Relaxed structures: Fd-3m ZrW2(111) on Fd-3m LaRh2(111)

1 cell of ZrW2(111) on 1 of LaRh2(111), with [01-1] along [10-1]; the film is strained by +0.3% and +0.3% in the plane and −0.2% along its normal. The learned potential PET-MAD placed the film on the substrate, for up to three pairs of terminations. DFT then relaxed up to 6 Å on each side of the interface, with the rest of the substrate held and the rest of the film rigid, and the same atoms of each slab alone.

The interface (6 La, 12 Rh, 12 W and 6 Zr atoms), relaxed in r2SCAN+rVV10:
36
Lattice="5.3938 0 0 -2.6969 4.6712 0 0 0 38.4" pbc="T T F"
La 0.008 3.122 6.519
Rh 1.337 0.762 7.964
Rh 4.074 0.768 7.971
Rh 2.703 3.136 7.97
La -0.001 3.112 9.716
Rh 2.698 1.554 10.092
La 2.694 4.67 10.713
Rh 2.697 0 12.352
Rh -1.348 2.336 12.352
Rh 1.348 2.336 12.352
La -0.003 0.005 13.998
Rh -0.002 3.119 14.566
La 2.696 1.562 15.032
Rh 0.003 1.581 16.794
Rh -1.327 3.888 16.799
Rh 1.336 3.89 16.794
La 2.713 1.559 18.177
Rh 0.018 0 18.979
Zr 0.017 3.116 19.437
W 1.368 0.784 21.141
W 4.053 0.787 21.14
W 2.713 3.115 21.141
Zr 0.01 3.122 22.749
W 2.709 1.563 23.338
Zr 0.011 0.007 23.863
W 2.713 0.005 25.512
W -1.334 2.342 25.51
W 1.364 2.34 25.51
Zr 0.018 0.005 27.169
W 0.018 3.122 27.701
Zr 2.715 1.563 28.259
W 0.019 1.576 29.913
W -1.318 3.897 29.908
W 1.358 3.898 29.909
Zr 2.715 1.572 31.399
W 0.014 0.011 31.88

The strained slab of Fd-3m ZrW2(111) alone (12 W and 6 Zr atoms), relaxed in r2SCAN+rVV10:
18
Lattice="5.3938 0 0 -2.6969 4.6712 0 0 0 25.6" pbc="T T F"
Zr 0.034 3.112 6.703
W 1.341 0.774 8.117
W 4.088 0.772 8.113
W 2.713 3.15 8.12
Zr 0.013 3.124 9.766
W 2.703 1.57 10.295
Zr 0.009 0.012 10.846
W 2.709 0.011 12.489
W -1.338 2.348 12.488
W 1.361 2.346 12.487
Zr 0.015 0.011 14.147
W 0.014 3.127 14.678
Zr 2.711 1.569 15.236
W 0.016 1.582 16.89
W -1.321 3.902 16.886
W 1.355 3.904 16.886
Zr 2.712 1.577 18.376
W 0.01 0.017 18.857

The interface (6 La, 12 Rh, 12 W and 6 Zr atoms), relaxed in r2SCAN+rVV10:
36
Lattice="5.3938 0 0 -2.6969 4.6712 0 0 0 40.32" pbc="T T F"
La 0.008 3.122 7.298
Rh 1.337 0.762 8.744
Rh 2.703 3.136 8.75
Rh 4.074 0.768 8.751
La -0.001 3.112 10.495
Rh 2.698 1.554 10.871
La 2.694 4.67 11.493
Rh 2.697 0 13.131
Rh -1.348 2.336 13.131
Rh 1.348 2.336 13.131
La -0.003 0.005 14.796
Rh -0.007 3.122 15.31
La 2.693 1.563 15.944
Rh -0.005 1.581 17.508
Rh -1.333 3.893 17.513
Rh 1.333 3.9 17.505
La 2.7 1.571 19.382
Rh -0.005 0.016 19.65
W 0.01 1.583 21.708
W -1.332 3.899 21.715
W 1.345 3.896 21.707
Zr 2.707 1.568 23.249
W 0.012 3.124 23.878
Zr 0.011 0.011 24.399
W 2.706 0.015 26.047
W -1.342 2.347 26.048
W 1.362 2.346 26.05
Zr 0.009 0.012 27.692
W 2.708 1.569 28.249
Zr 0.012 3.126 28.787
W 1.367 0.793 30.446
W 4.056 0.794 30.443
W 2.712 3.12 30.443
Zr 0.021 3.125 32.028
W 0.014 0.011 32.513
Zr 2.715 1.573 33.01

The strained slab of Fd-3m ZrW2(111) alone (12 W and 6 Zr atoms), relaxed in r2SCAN+rVV10:
18
Lattice="5.3938 0 0 -2.6969 4.6712 0 0 0 25.6" pbc="T T F"
W -0.007 1.544 7.162
W -1.387 3.937 7.189
W 1.376 3.936 7.163
Zr 2.696 1.578 8.632
W 0.01 3.129 9.269
Zr -0.006 0.024 9.81
W 2.696 0.026 11.453
W -1.353 2.355 11.453
W 1.355 2.353 11.453
Zr 0 0.021 13.101
W 2.699 1.577 13.658
Zr 0.003 3.134 14.197
W 1.358 0.801 15.855
W 4.047 0.802 15.852
W 2.703 3.129 15.853
Zr 0.012 3.134 17.437
W 0.005 0.019 17.923
Zr 2.705 1.581 18.42

The interface (6 La, 12 Rh, 12 W and 6 Zr atoms), relaxed in r2SCAN+rVV10:
36
Lattice="5.3938 0 0 -2.6969 4.6712 0 0 0 38.4" pbc="T T F"
La 0.008 3.122 6.604
Rh 1.337 0.762 8.049
Rh 4.074 0.768 8.056
Rh 2.703 3.136 8.055
La -0.001 3.112 9.801
Rh 2.698 1.554 10.177
La 2.694 4.67 10.799
Rh 2.697 0 12.437
Rh -1.348 2.336 12.437
Rh 1.348 2.336 12.437
La 0.001 0.01 14.089
Rh -0.006 3.114 14.641
La 2.701 1.56 15.145
Rh 0.021 1.584 16.826
Rh -1.314 3.939 16.846
Rh 1.31 3.967 16.837
La 2.71 1.784 18.366
Rh 2.698 4.481 19.043
Zr -0.005 4.127 20.354
W -0.007 1.25 20.945
Zr 2.693 2.779 21.565
W 1.345 0.437 23.111
W 4.039 0.438 23.108
W -0.002 2.779 23.108
Zr 2.692 2.777 24.764
W -0.004 4.34 25.3
Zr -0.003 1.222 25.848
W 2.695 1.218 27.501
W -1.35 3.557 27.5
W 1.347 3.557 27.499
Zr -0.002 1.218 29.155
W 2.697 2.777 29.677
Zr -0.001 4.332 30.314
W 1.326 1.978 31.775
W 4.069 1.981 31.773
W 2.694 4.358 31.774

The strained slab of Fd-3m ZrW2(111) alone (12 W and 6 Zr atoms), relaxed in r2SCAN+rVV10:
18
Lattice="5.3938 0 0 -2.6969 4.6712 0 0 0 25.6" pbc="T T F"
Zr -0.007 4.361 7.161
W -0.003 1.243 7.668
Zr 2.696 2.799 8.201
W 1.354 0.46 9.768
W 4.046 0.461 9.768
W 0.002 2.8 9.768
Zr 2.699 2.797 11.408
W 0 4.355 11.944
Zr 0.001 1.241 12.492
W 2.7 1.237 14.146
W -1.346 3.576 14.145
W 1.351 3.576 14.144
Zr 0.002 1.237 15.799
W 2.701 2.796 16.322
Zr 0.003 4.351 16.959
W 1.33 1.997 18.42
W 4.074 2 18.418
W 2.698 4.377 18.418
